Relaxed structures from a DFT study of the bcc Mo(110) / 55.2 O atoms per nm² / bcc Mo(110) junction

They can include metastable forms and reference structures, such as a clean host or a free molecule. Learned potentials proposed many of the starting structures, and made any amorphous part.

The stack (Mo89O31), relaxed in r2SCAN under constraints:
120
Lattice="7.7178 0 0 2.5726 7.2764 0 0 0 42" pbc="T T F"
Mo 3.859 0 6.5
Mo 1.286 0.91 6.5
Mo 6.432 1.819 6.5
Mo 3.859 2.729 6.5
Mo 1.286 3.638 6.5
Mo 6.432 4.548 6.5
Mo 3.859 5.457 6.5
Mo 9.004 6.367 6.5
Mo 0 0 8.728
Mo 5.145 0.91 8.728
Mo 2.573 1.819 8.728
Mo 7.718 2.729 8.728
Mo 5.145 3.638 8.728
Mo 2.573 4.548 8.728
Mo 7.718 5.457 8.728
Mo 5.145 6.367 8.728
Mo 3.86 2.729 10.943
Mo 6.432 4.546 10.95
Mo 9.002 6.366 10.944
Mo 3.858 0.001 10.95
Mo 1.287 0.908 10.951
Mo 6.431 1.822 10.956
Mo 9.001 3.639 10.956
Mo 3.858 5.458 10.951
Mo 7.706 0.033 13.183
Mo 5.122 0.94 13.179
Mo 2.547 1.842 13.183
Mo 7.701 2.752 13.207
Mo 5.13 3.675 13.194
Mo 2.551 4.578 13.178
Mo 7.689 5.484 13.194
Mo 5.129 6.389 13.206
Mo 3.784 2.869 15.324
Mo 8.902 6.489 15.322
Mo 3.747 0.115 15.469
Mo 1.213 1.015 15.454
Mo 6.348 1.939 15.453
Mo 8.924 3.758 15.452
Mo 6.349 4.671 15.478
Mo 3.791 5.603 15.468
O 5.444 0.433 16.701
O 5.367 3.192 16.732
O 2.926 4.11 16.702
O 8.07 5.102 16.73
O 5.427 5.972 16.662
O 2.95 1.492 16.83
O 8.021 2.303 16.757
O 2.759 6.814 16.83
Mo 1.172 1.074 18.213
Mo 3.856 2.951 18.236
Mo 8.801 6.444 18.235
O 7.176 0.714 19.059
O 2.081 2.569 19.058
O 4.638 7.09 19.133
O 4.663 1.637 19.161
O 2.048 5.244 19.161
O 4.716 4.354 19.277
O 7.19 6.101 19.271
Mo 5.53 0.423 20.266
Mo 2.906 4.021 20.266
Mo 5.531 5.834 20.258
O 6.381 1.937 21.342
O 8.91 3.722 21.34
O 3.766 0.049 21.382
O 3.845 5.56 21.372
O 6.394 4.605 21.512
O 3.527 2.708 21.616
O 9.132 6.67 21.61
O 1.309 0.889 22.092
Mo 7.357 3.24 22.055
Mo 3.078 1.341 22.634
Mo 2.864 6.651 22.614
O 7.359 3.234 23.962
O 2.448 5.309 24.028
O 4.502 1.297 24.068
O 4.763 6.917 24.13
O 7.335 0.498 24.217
O 2.23 2.344 24.232
O 4.833 4.087 24.27
O 7.393 5.897 24.267
Mo 6.472 4.488 25.417
Mo 1.295 0.879 25.514
Mo 6.439 1.747 25.514
Mo 3.91 2.712 25.478
Mo 1.305 3.571 25.536
Mo 3.957 5.409 25.49
Mo 9.009 6.3 25.464
Mo 6.431 7.151 25.497
Mo 7.694 0.017 27.723
Mo 5.126 0.941 27.687
Mo 2.554 1.837 27.731
Mo 7.686 2.764 27.668
Mo 5.114 3.67 27.723
Mo 2.538 4.569 27.688
Mo 7.686 5.491 27.721
Mo 5.121 6.39 27.729
Mo 1.236 0.968 29.936
Mo 3.814 2.779 29.943
Mo 6.393 4.588 29.948
Mo 8.958 6.419 29.944
Mo 3.81 0.048 29.964
Mo 6.382 1.868 29.957
Mo 8.958 3.691 29.955
Mo 3.814 5.51 29.961
Mo 7.672 0.051 32.176
Mo 5.099 0.961 32.176
Mo 2.526 1.87 32.176
Mo 7.672 2.78 32.176
Mo 5.099 3.689 32.176
Mo 2.526 4.599 32.176
Mo 7.672 5.508 32.176
Mo 5.099 6.418 32.176
Mo 3.813 0.051 34.404
Mo 1.24 0.961 34.404
Mo 6.385 1.87 34.404
Mo 3.813 2.78 34.404
Mo 8.958 3.689 34.404
Mo 6.385 4.599 34.404
Mo 3.813 5.508 34.404
Mo 8.958 6.418 34.404

The stack (Mo90O31), relaxed in r2SCAN under constraints:
121
Lattice="7.7178 0 0 2.5726 7.2764 0 0 0 42" pbc="T T F"
Mo 3.859 0 6.5
Mo 1.286 0.91 6.5
Mo 6.432 1.819 6.5
Mo 3.859 2.729 6.5
Mo 1.286 3.638 6.5
Mo 6.432 4.548 6.5
Mo 3.859 5.457 6.5
Mo 9.004 6.367 6.5
Mo 0 0 8.728
Mo 5.145 0.91 8.728
Mo 2.573 1.819 8.728
Mo 7.718 2.729 8.728
Mo 5.145 3.638 8.728
Mo 2.573 4.548 8.728
Mo 7.718 5.457 8.728
Mo 5.145 6.367 8.728
Mo 1.287 0.908 10.95
Mo 3.86 2.729 10.942
Mo 6.432 4.546 10.949
Mo 9.002 6.366 10.943
Mo 3.857 0.001 10.95
Mo 6.43 1.823 10.956
Mo 9 3.64 10.956
Mo 3.858 5.458 10.951
Mo 7.705 0.032 13.179
Mo 5.123 0.94 13.177
Mo 2.548 1.843 13.179
Mo 7.7 2.753 13.206
Mo 5.129 3.676 13.196
Mo 2.551 4.578 13.176
Mo 7.687 5.485 13.196
Mo 5.13 6.389 13.206
Mo 3.784 2.868 15.322
Mo 8.903 6.488 15.321
Mo 1.214 1.015 15.447
Mo 6.34 1.936 15.447
Mo 8.928 3.764 15.446
Mo 3.748 0.11 15.471
Mo 6.348 4.672 15.485
Mo 3.795 5.6 15.471
O 5.448 0.431 16.697
O 8.016 2.31 16.738
O 5.365 3.188 16.735
O 2.926 4.105 16.698
O 8.074 5.103 16.734
O 5.427 5.972 16.673
O 2.949 1.483 16.832
O 2.768 6.813 16.832
Mo 1.163 1.089 18.174
Mo 3.848 2.929 18.24
Mo 8.824 6.445 18.239
O 7.172 0.743 19.028
O 2.057 2.583 19.03
O 4.637 1.612 19.178
O 2.083 5.262 19.177
O 4.617 7.119 19.194
O 4.667 4.33 19.325
O 7.229 6.142 19.324
Mo 5.515 5.849 20.228
Mo 5.601 0.428 20.289
Mo 2.879 3.959 20.291
O 6.262 2.029 21.357
O 8.867 3.872 21.359
O 3.917 0.034 21.504
O 3.377 2.59 21.503
O 3.814 5.416 21.5
O 9.302 6.777 21.497
O 6.38 4.625 21.578
Mo 7.454 3.106 22.121
O 0.94 1.408 22.219
Mo 2.853 1.273 22.694
Mo 3.001 6.834 22.685
Mo 5.461 5.924 22.772
O 4.299 1.569 24.032
O 2.249 5.578 24.013
O 7.219 3.429 24.086
O 4.705 4.509 24.18
O 7.046 6.161 24.178
O 4.588 7.16 24.243
O 7.201 0.709 24.272
O 2.072 2.538 24.284
Mo 6.266 1.985 25.532
Mo 3.755 2.955 25.479
Mo 8.873 3.828 25.548
Mo 6.317 4.709 25.514
Mo 8.827 6.53 25.467
Mo 3.827 0.232 25.597
Mo 1.12 1.12 25.627
Mo 3.64 5.558 25.596
Mo 7.522 2.999 27.716
Mo 4.965 6.613 27.743
Mo 7.523 0.26 27.766
Mo 4.965 1.171 27.762
Mo 2.388 2.081 27.767
Mo 4.959 3.894 27.775
Mo 2.379 4.801 27.761
Mo 7.532 5.717 27.776
Mo 3.656 0.282 30.001
Mo 1.079 1.194 29.991
Mo 6.228 2.097 30.012
Mo 3.661 3.005 29.996
Mo 8.801 3.917 30.011
Mo 6.231 4.823 29.985
Mo 3.653 5.738 30
Mo 8.801 6.64 29.997
Mo 7.515 0.279 32.224
Mo 4.942 1.188 32.224
Mo 2.369 2.098 32.224
Mo 7.515 3.007 32.224
Mo 4.942 3.917 32.224
Mo 2.369 4.827 32.224
Mo 7.515 5.736 32.224
Mo 4.942 6.646 32.224
Mo 3.656 0.279 34.452
Mo 1.083 1.188 34.452
Mo 6.228 2.098 34.452
Mo 3.656 3.007 34.452
Mo 8.801 3.917 34.452
Mo 6.228 4.827 34.452
Mo 3.656 5.736 34.452
Mo 8.801 6.646 34.452

The stack (Mo90O31), relaxed in r2SCAN under constraints:
121
Lattice="7.7178 0 0 2.5726 7.2764 0 0 0 42" pbc="T T F"
Mo 3.859 0 6.5
Mo 1.286 0.91 6.5
Mo 6.432 1.819 6.5
Mo 3.859 2.729 6.5
Mo 1.286 3.638 6.5
Mo 6.432 4.548 6.5
Mo 3.859 5.457 6.5
Mo 9.004 6.367 6.5
Mo 0 0 8.728
Mo 5.145 0.91 8.728
Mo 2.573 1.819 8.728
Mo 7.718 2.729 8.728
Mo 5.145 3.638 8.728
Mo 2.573 4.548 8.728
Mo 7.718 5.457 8.728
Mo 5.145 6.367 8.728
Mo 3.86 2.73 10.944
Mo 6.436 4.55 10.95
Mo 9.008 6.366 10.948
Mo 6.433 7.272 10.946
Mo 1.284 0.909 10.95
Mo 6.428 1.819 10.951
Mo 8.999 3.638 10.952
Mo 3.855 5.46 10.957
Mo 7.695 0.019 13.221
Mo 5.143 0.928 13.17
Mo 2.537 1.842 13.168
Mo 7.698 2.748 13.198
Mo 5.133 3.661 13.181
Mo 2.549 4.591 13.181
Mo 7.69 5.484 13.209
Mo 5.118 6.389 13.186
Mo 3.767 0.126 15.325
Mo 3.832 2.919 15.296
Mo 8.887 3.732 15.351
Mo 1.124 0.993 15.492
Mo 6.323 1.916 15.493
Mo 6.334 4.658 15.479
Mo 3.824 5.617 15.484
Mo 8.98 6.5 15.497
O 5.367 0.458 16.733
O 2.856 1.404 16.728
O 2.838 4.064 16.721
O 7.968 2.364 16.763
O 5.333 3.168 16.782
O 8.052 4.964 16.786
O 5.589 6.07 16.754
O 2.896 6.822 16.774
Mo 3.748 2.75 18.114
Mo 3.846 0.304 18.188
Mo 8.479 3.722 18.327
O 2.052 2.637 18.971
O 9.535 5.147 19.235
O 4.853 7.17 19.21
O 7.216 6.302 19.316
O 4.711 1.655 19.401
O 6.971 3.449 19.446
O 4.364 4.236 19.38
Mo 3.429 6.131 19.632
O 7.388 0.456 19.719
Mo 7.881 5.039 20.359
Mo 5.383 3.12 20.711
Mo 7.493 0.008 21.49
O 6.138 4.89 21.528
O 3.55 5.619 21.517
O 8.639 3.626 21.729
O 8.58 6.226 21.73
O 6.442 1.751 21.817
O 3.729 2.769 21.8
O 1.399 0.95 21.984
Mo 2.077 2.421 22.708
Mo 6.872 3.419 22.747
Mo 4.535 4.387 22.708
O 8.14 2.383 23.994
O 2.885 3.99 23.953
O 5.418 3.1 24.126
O 5.007 5.765 24.247
O 2.413 6.771 24.238
O 2.589 1.363 24.319
O 7.543 4.812 24.344
O 4.956 0.356 24.437
Mo 0.66 0.908 25.511
Mo 3.309 5.442 25.522
Mo 8.523 6.327 25.537
Mo 5.868 7.228 25.581
Mo 5.786 1.714 25.696
Mo 3.246 2.762 25.686
Mo 8.398 3.58 25.746
Mo 5.896 4.537 25.661
Mo 4.636 0.838 27.828
Mo 2.065 1.735 27.833
Mo 7.215 2.664 27.84
Mo 4.625 6.311 27.815
Mo 9.79 7.19 27.811
Mo 4.612 3.581 27.853
Mo 2.047 4.497 27.853
Mo 7.191 5.394 27.87
Mo 0.774 0.821 30.074
Mo 5.917 1.718 30.084
Mo 3.358 2.638 30.074
Mo 8.497 3.539 30.075
Mo 5.929 4.461 30.07
Mo 3.344 5.365 30.073
Mo 8.493 6.285 30.077
Mo 5.908 7.181 30.089
Mo 4.64 0.821 32.303
Mo 2.068 1.73 32.303
Mo 7.213 2.64 32.303
Mo 4.64 3.549 32.303
Mo 2.068 4.459 32.303
Mo 7.213 5.369 32.303
Mo 4.64 6.278 32.303
Mo 9.786 7.188 32.303
Mo 0.781 0.821 34.531
Mo 5.927 1.73 34.531
Mo 3.354 2.64 34.531
Mo 8.499 3.549 34.531
Mo 5.927 4.459 34.531
Mo 3.354 5.369 34.531
Mo 8.499 6.278 34.531
Mo 5.927 7.188 34.531

The stack (Mo91O31), relaxed in r2SCAN under constraints:
122
Lattice="7.7178 0 0 2.5726 7.2764 0 0 0 42" pbc="T T F"
Mo 3.859 0 6.5
Mo 1.286 0.91 6.5
Mo 6.432 1.819 6.5
Mo 3.859 2.729 6.5
Mo 1.286 3.638 6.5
Mo 6.432 4.548 6.5
Mo 3.859 5.457 6.5
Mo 9.004 6.367 6.5
Mo 0 0 8.728
Mo 5.145 0.91 8.728
Mo 2.573 1.819 8.728
Mo 7.718 2.729 8.728
Mo 5.145 3.638 8.728
Mo 2.573 4.548 8.728
Mo 7.718 5.457 8.728
Mo 5.145 6.367 8.728
Mo 3.867 5.469 10.947
Mo 9.013 6.372 10.942
Mo 3.866 0.005 10.959
Mo 1.282 0.91 10.954
Mo 6.438 1.82 10.959
Mo 3.861 2.73 10.96
Mo 1.292 3.647 10.953
Mo 6.431 4.551 10.954
Mo 5.156 0.904 13.196
Mo 2.548 1.825 13.182
Mo 7.714 2.726 13.185
Mo 5.128 3.659 13.169
Mo 2.552 4.583 13.177
Mo 7.694 5.464 13.194
Mo 5.11 6.402 13.205
Mo 7.703 0.006 13.255
Mo 3.763 0.068 15.319
Mo 3.82 2.755 15.275
Mo 1.353 3.724 15.278
Mo 6.464 2.006 15.372
Mo 6.488 4.653 15.368
Mo 3.854 5.493 15.479
Mo 8.955 6.422 15.528
Mo 1.011 0.915 15.631
O 2.933 3.938 16.714
O 5.552 5.921 16.716
O 2.859 1.296 16.763
O 8.043 4.679 16.834
O 2.861 6.644 16.792
O 5.281 0.08 17.02
O 5.21 2.723 16.958
O 7.553 1.86 17.211
Mo 3.635 2.638 18.23
Mo 3.602 0.029 18.268
Mo 5.835 1.387 18.401
Mo 8.223 3.482 18.387
O 1.861 2.469 19.002
O 4.462 6.997 19.196
O 9.212 4.972 19.331
O 6.758 5.904 19.278
O 6.636 3.054 19.47
O 4.081 4.105 19.534
O 6.925 0.31 19.719
Mo 3.069 5.991 19.741
O 4.293 1.382 19.778
Mo 7.54 4.761 20.452
Mo 5.007 2.986 20.944
O 5.8 4.762 21.641
O 3.185 5.535 21.632
O 8.15 6.146 21.594
Mo 9.7 7.153 21.648
O 8.316 3.547 21.92
O 1.036 0.885 22.01
O 6.103 1.62 21.999
O 3.372 2.665 21.984
Mo 1.726 2.282 22.85
Mo 6.544 3.325 22.904
Mo 4.194 4.296 22.869
O 7.791 2.271 24.128
O 2.556 3.896 24.104
O 5.073 2.997 24.266
O 9.781 6.665 24.298
O 4.67 5.671 24.379
O 2.215 1.234 24.459
O 7.197 4.708 24.475
O 4.599 0.253 24.567
Mo 0.294 0.792 25.632
Mo 2.953 5.348 25.637
Mo 8.186 6.23 25.657
Mo 5.519 7.119 25.722
Mo 5.433 1.603 25.831
Mo 2.895 2.656 25.822
Mo 5.542 4.431 25.803
Mo 8.051 3.478 25.884
Mo 4.27 6.21 27.946
Mo 9.438 7.085 27.944
Mo 4.286 0.731 27.962
Mo 1.714 1.632 27.965
Mo 6.865 2.558 27.972
Mo 4.258 3.48 27.981
Mo 1.695 4.396 27.979
Mo 6.839 5.29 28.003
Mo 0.421 0.717 30.204
Mo 5.564 1.615 30.216
Mo 3.004 2.535 30.203
Mo 8.144 3.435 30.206
Mo 5.576 4.357 30.201
Mo 2.992 5.262 30.204
Mo 8.142 6.181 30.208
Mo 5.556 7.077 30.221
Mo 4.288 0.717 32.433
Mo 1.715 1.627 32.433
Mo 6.861 2.536 32.433
Mo 4.288 3.446 32.433
Mo 1.715 4.355 32.433
Mo 6.861 5.265 32.433
Mo 4.288 6.174 32.433
Mo 9.433 7.084 32.433
Mo 0.429 0.717 34.661
Mo 5.574 1.627 34.661
Mo 3.002 2.536 34.661
Mo 8.147 3.446 34.661
Mo 5.574 4.355 34.661
Mo 3.002 5.265 34.661
Mo 8.147 6.174 34.661
Mo 5.574 7.084 34.661

The stack (Mo89O31), relaxed in r2SCAN under constraints:
120
Lattice="7.7178 0 0 2.5726 7.2764 0 0 0 42" pbc="T T F"
Mo 3.859 0 6.5
Mo 1.286 0.91 6.5
Mo 6.432 1.819 6.5
Mo 3.859 2.729 6.5
Mo 1.286 3.638 6.5
Mo 6.432 4.548 6.5
Mo 3.859 5.457 6.5
Mo 9.004 6.367 6.5
Mo 0 0 8.728
Mo 5.145 0.91 8.728
Mo 2.573 1.819 8.728
Mo 7.718 2.729 8.728
Mo 5.145 3.638 8.728
Mo 2.573 4.548 8.728
Mo 7.718 5.457 8.728
Mo 5.145 6.367 8.728
Mo 1.292 0.907 10.945
Mo 3.857 2.734 10.947
Mo 6.432 4.552 10.949
Mo 3.862 5.454 10.947
Mo 9.007 6.365 10.946
Mo 3.861 0.006 10.952
Mo 6.426 1.825 10.952
Mo 9 3.64 10.954
Mo 7.698 0.019 13.154
Mo 5.117 0.943 13.18
Mo 2.549 1.854 13.193
Mo 7.693 2.77 13.182
Mo 5.116 3.679 13.219
Mo 2.56 4.573 13.209
Mo 7.693 5.489 13.202
Mo 5.129 6.389 13.204
Mo 1.188 1.034 15.317
Mo 6.332 1.934 15.403
Mo 8.921 6.497 15.361
Mo 3.753 0.117 15.458
Mo 3.784 2.848 15.465
Mo 8.966 3.802 15.463
Mo 6.371 4.677 15.468
Mo 3.784 5.587 15.501
O 8.008 2.301 16.644
O 5.446 3.234 16.607
O 5.435 5.982 16.636
O 5.456 0.456 16.722
O 2.736 1.361 16.728
O 2.904 4.146 16.706
O 8.103 5.129 16.76
O 2.864 6.874 16.881
Mo 1.178 1.241 18.195
Mo 8.885 6.567 18.248
O 1.801 2.757 18.89
O 7.18 0.939 18.994
O 2.064 0.108 19.238
O 4.793 4.787 19.155
O 4.498 2.015 19.252
O 7.249 6.375 19.294
O 2.125 5.349 19.443
Mo 3.392 3.682 19.501
Mo 5.492 0.728 20.072
Mo 5.57 6.115 20.382
O 3.508 3.329 21.312
O 3.908 0.403 21.396
O 6.193 2.188 21.375
Mo 2.355 4.913 21.365
O 6.219 4.829 21.472
O 9.067 6.914 21.472
O 3.925 5.983 21.603
O 8.567 3.929 21.678
O 1.11 1.229 21.889
Mo 2.406 0.112 22.464
Mo 6.984 3.562 22.611
Mo 7.103 1.113 22.699
O 2.756 4.382 23.932
O 5.508 0.747 24.014
O 5.355 6.206 24.041
O 2.857 1.515 24.05
O 7.949 2.476 24.119
O 5.467 3.44 24.075
O 7.798 5.1 24.064
O 2.836 7.096 24.119
Mo 4.492 1.982 25.307
Mo 1.999 2.916 25.294
Mo 4.382 4.648 25.295
Mo 9.573 5.549 25.296
Mo 7.083 6.521 25.339
Mo 1.938 0.163 25.464
Mo 6.986 0.966 25.53
Mo 7.052 3.774 25.497
Mo 5.686 0.233 27.635
Mo 3.121 1.149 27.61
Mo 8.286 2.053 27.638
Mo 5.678 2.968 27.638
Mo 3.126 3.876 27.585
Mo 8.277 4.781 27.619
Mo 5.702 5.687 27.596
Mo 3.127 6.575 27.625
Mo 9.54 5.708 29.85
Mo 1.822 0.258 29.855
Mo 6.96 1.164 29.865
Mo 4.393 2.075 29.858
Mo 1.82 2.985 29.857
Mo 6.96 3.9 29.86
Mo 4.383 4.804 29.859
Mo 6.958 6.622 29.859
Mo 5.676 0.256 32.08
Mo 3.103 1.166 32.08
Mo 8.248 2.075 32.08
Mo 5.676 2.985 32.08
Mo 3.103 3.894 32.08
Mo 8.248 4.804 32.08
Mo 5.676 5.713 32.08
Mo 3.103 6.623 32.08
Mo 1.817 0.256 34.308
Mo 6.962 1.166 34.308
Mo 4.389 2.075 34.308
Mo 1.817 2.985 34.308
Mo 6.962 3.894 34.308
Mo 4.389 4.804 34.308
Mo 9.535 5.713 34.308
Mo 6.962 6.623 34.308

The stack (Mo88O31), relaxed in r2SCAN under constraints:
119
Lattice="7.7178 0 0 2.5726 7.2764 0 0 0 42" pbc="T T F"
Mo 3.859 0 6.5
Mo 1.286 0.91 6.5
Mo 6.432 1.819 6.5
Mo 3.859 2.729 6.5
Mo 1.286 3.638 6.5
Mo 6.432 4.548 6.5
Mo 3.859 5.457 6.5
Mo 9.004 6.367 6.5
Mo 0 0 8.728
Mo 5.145 0.91 8.728
Mo 2.573 1.819 8.728
Mo 7.718 2.729 8.728
Mo 5.145 3.638 8.728
Mo 2.573 4.548 8.728
Mo 7.718 5.457 8.728
Mo 5.145 6.367 8.728
Mo 1.286 0.908 10.947
Mo 3.858 2.725 10.943
Mo 8.994 6.372 10.948
Mo 6.437 7.269 10.948
Mo 6.43 1.82 10.958
Mo 9.002 3.647 10.953
Mo 6.426 4.54 10.955
Mo 3.855 5.459 10.951
Mo 2.57 1.841 13.145
Mo 7.695 0.033 13.198
Mo 5.125 0.928 13.211
Mo 7.678 2.768 13.195
Mo 5.134 3.67 13.199
Mo 2.558 4.586 13.174
Mo 7.695 5.499 13.226
Mo 5.138 6.382 13.2
Mo 1.192 1.047 15.264
Mo 3.782 2.84 15.371
Mo 8.99 3.808 15.375
Mo 3.776 0.122 15.509
Mo 6.221 1.851 15.484
Mo 6.334 4.626 15.466
Mo 3.803 5.598 15.464
Mo 8.908 6.469 15.49
O 8.022 2.346 16.56
O 8.012 5.005 16.612
O 5.428 5.958 16.636
O 2.924 4.103 16.731
O 2.974 7.009 16.707
O 5.326 3.148 16.785
O 5.433 0.33 16.933
O 2.888 1.461 16.87
Mo 0.975 1.232 18.14
Mo 3.747 2.903 18.295
O 7.084 1.186 18.838
O 1.874 2.657 19.026
Mo 8.309 6.933 18.961
O 9.446 5.576 19.087
O 6.718 6.121 19.092
O 4.321 7.209 19.098
O 4.475 4.413 19.242
O 4.546 1.6 19.361
Mo 2.699 4.088 20.165
Mo 5.132 6.014 20.283
O 8.338 7.265 20.803
O 8.772 4.004 21.302
O 3.438 5.658 21.309
O 3.213 0.235 21.407
O 0.747 1.272 21.436
O 3.607 2.853 21.355
O 6.197 4.989 21.439
Mo 4.759 1.425 21.506
O 6.324 2.485 21.529
Mo 1.471 -0.001 22.234
Mo 7.294 3.822 22.224
O 4.999 0.865 23.507
O 2.344 1.536 23.822
O 7.563 5.179 23.782
O 2.539 7.097 23.777
O 7.63 2.623 23.867
O 5.1 3.51 23.88
O 2.462 4.351 23.899
O 5 6.214 23.868
Mo 6.639 1.08 25.01
Mo 4.111 2.008 24.969
Mo 9.251 5.684 25.047
Mo 6.743 6.616 25.01
Mo 1.591 2.934 25.109
Mo 4.094 4.728 25.102
Mo 1.532 0.184 25.202
Mo 6.663 3.821 25.206
Mo 5.331 0.297 27.29
Mo 2.78 1.201 27.322
Mo 7.906 2.097 27.332
Mo 5.327 3.01 27.325
Mo 2.762 3.93 27.322
Mo 7.909 4.846 27.335
Mo 5.348 5.75 27.33
Mo 2.75 6.661 27.343
Mo 1.453 0.317 29.571
Mo 6.597 1.231 29.565
Mo 4.03 2.135 29.562
Mo 1.459 3.047 29.569
Mo 6.604 3.961 29.57
Mo 4.032 4.866 29.572
Mo 9.174 5.776 29.567
Mo 6.602 6.69 29.565
Mo 5.314 0.32 31.789
Mo 2.742 1.23 31.789
Mo 7.887 2.139 31.789
Mo 5.314 3.049 31.789
Mo 2.742 3.958 31.789
Mo 7.887 4.868 31.789
Mo 5.314 5.777 31.789
Mo 2.742 6.687 31.789
Mo 1.455 0.32 34.017
Mo 6.601 1.23 34.017
Mo 4.028 2.139 34.017
Mo 1.455 3.049 34.017
Mo 6.601 3.958 34.017
Mo 4.028 4.868 34.017
Mo 9.173 5.777 34.017
Mo 6.601 6.687 34.017

The stack (Mo88O31), relaxed in r2SCAN under constraints:
119
Lattice="7.7178 0 0 2.5726 7.2764 0 0 0 42" pbc="T T F"
Mo 3.859 0 6.5
Mo 1.286 0.91 6.5
Mo 6.432 1.819 6.5
Mo 3.859 2.729 6.5
Mo 1.286 3.638 6.5
Mo 6.432 4.548 6.5
Mo 3.859 5.457 6.5
Mo 9.004 6.367 6.5
Mo 0 0 8.728
Mo 5.145 0.91 8.728
Mo 2.573 1.819 8.728
Mo 7.718 2.729 8.728
Mo 5.145 3.638 8.728
Mo 2.573 4.548 8.728
Mo 7.718 5.457 8.728
Mo 5.145 6.367 8.728
Mo 3.863 0.003 10.949
Mo 6.432 1.822 10.945
Mo 9.004 3.641 10.944
Mo 6.432 4.547 10.948
Mo 3.857 5.456 10.948
Mo 1.288 0.907 10.954
Mo 3.849 2.728 10.964
Mo 9.006 6.375 10.963
Mo 7.717 0.036 13.189
Mo 5.128 0.951 13.193
Mo 2.539 1.832 13.19
Mo 7.714 2.733 13.193
Mo 5.136 3.682 13.177
Mo 2.54 4.576 13.191
Mo 7.679 5.48 13.179
Mo 5.123 6.399 13.223
Mo 3.802 2.858 15.314
Mo 8.908 6.466 15.314
Mo 3.77 0.147 15.437
Mo 6.411 1.903 15.419
Mo 8.938 3.691 15.42
Mo 3.754 5.59 15.437
Mo 6.35 4.668 15.454
O 8.132 2.147 16.575
O 5.387 6.029 16.561
O 5.484 0.418 16.683
O 5.423 3.177 16.718
O 2.926 4.067 16.686
O 8.064 5.045 16.718
O 3.034 1.482 16.823
O 2.741 6.731 16.823
Mo 1.174 1.071 18.029
Mo 3.881 2.883 18.176
Mo 8.856 6.399 18.175
O 7.239 0.702 18.98
O 2.072 2.506 18.979
O 4.649 7.075 19.03
O 4.718 1.61 19.123
O 2.055 5.183 19.123
O 4.714 4.332 19.21
O 7.211 6.096 19.206
Mo 5.523 5.842 20.13
Mo 5.586 0.388 20.202
Mo 2.919 3.957 20.203
O 3.821 0.019 21.293
O 6.436 1.909 21.292
O 8.919 3.661 21.29
O 3.856 5.499 21.286
O 6.393 4.607 21.435
O 3.553 2.659 21.561
O 9.171 6.631 21.555
O 1.37 0.802 22.034
Mo 7.348 3.253 21.996
Mo 3.121 1.281 22.57
Mo 2.906 6.589 22.553
O 7.397 3.181 23.895
O 4.537 1.229 24.003
O 2.495 5.249 23.966
O 4.808 6.847 24.078
O 7.38 0.438 24.164
O 2.269 2.279 24.177
O 4.878 4.021 24.212
O 7.439 5.831 24.209
Mo 3.953 2.646 25.419
Mo 6.516 4.422 25.363
Mo 4.002 5.344 25.432
Mo 9.053 6.236 25.405
Mo 6.474 7.085 25.438
Mo 1.34 0.815 25.456
Mo 6.486 1.685 25.463
Mo 1.349 3.506 25.483
Mo 5.171 0.876 27.629
Mo 7.731 2.697 27.612
Mo 2.583 4.503 27.629
Mo 2.6 1.771 27.674
Mo 5.157 3.605 27.667
Mo 7.731 5.427 27.665
Mo 5.166 6.324 27.672
Mo 2.594 7.227 27.667
Mo 1.281 0.902 29.879
Mo 6.427 1.803 29.9
Mo 3.858 2.714 29.886
Mo 1.285 3.626 29.898
Mo 6.438 4.522 29.891
Mo 3.859 5.445 29.905
Mo 9.003 6.353 29.887
Mo 6.427 7.259 29.908
Mo 5.144 0.895 32.119
Mo 2.571 1.805 32.119
Mo 7.716 2.714 32.119
Mo 5.144 3.624 32.119
Mo 2.571 4.533 32.119
Mo 7.716 5.443 32.119
Mo 5.144 6.352 32.119
Mo 2.571 7.262 32.119
Mo 1.285 0.895 34.347
Mo 6.43 1.805 34.347
Mo 3.857 2.714 34.347
Mo 1.285 3.624 34.347
Mo 6.43 4.533 34.347
Mo 3.857 5.443 34.347
Mo 9.003 6.352 34.347
Mo 6.43 7.262 34.347
